Relaxed structures: CdSe/ZnTe on InP(001)

Each layer is strained to the substrate's lattice, and an alloy is one quasirandom cell.

A superlattice of the two layers (Cd6Se6Te6Zn6), relaxed in r2SCAN:
24
Lattice="4.1613 0 0 0 4.1613 0 0 0 38.2279" pbc="T T T"
Cd 0 0 0.821
Se 2.081 0 2.435
Cd 2.081 2.08 4.047
Se 0 2.08 5.657
Cd 0 0 7.267
Se 2.081 0 8.877
Cd 2.081 2.08 10.488
Se 0 2.081 12.098
Cd 0 0 13.709
Se 2.081 0 15.321
Cd 2.081 2.081 16.932
Se 0 2.081 18.554
Zn 0 0 19.895
Te 2.081 0 21.468
Zn 2.081 2.081 23.04
Te 0 2.081 24.615
Zn 0 0 26.191
Te 2.08 0 27.766
Zn 2.08 2.081 29.341
Te 0 2.081 30.916
Zn 0 0 32.492
Te 2.08 0 34.066
Zn 2.081 2.081 35.641
Te 0 2.081 37.204
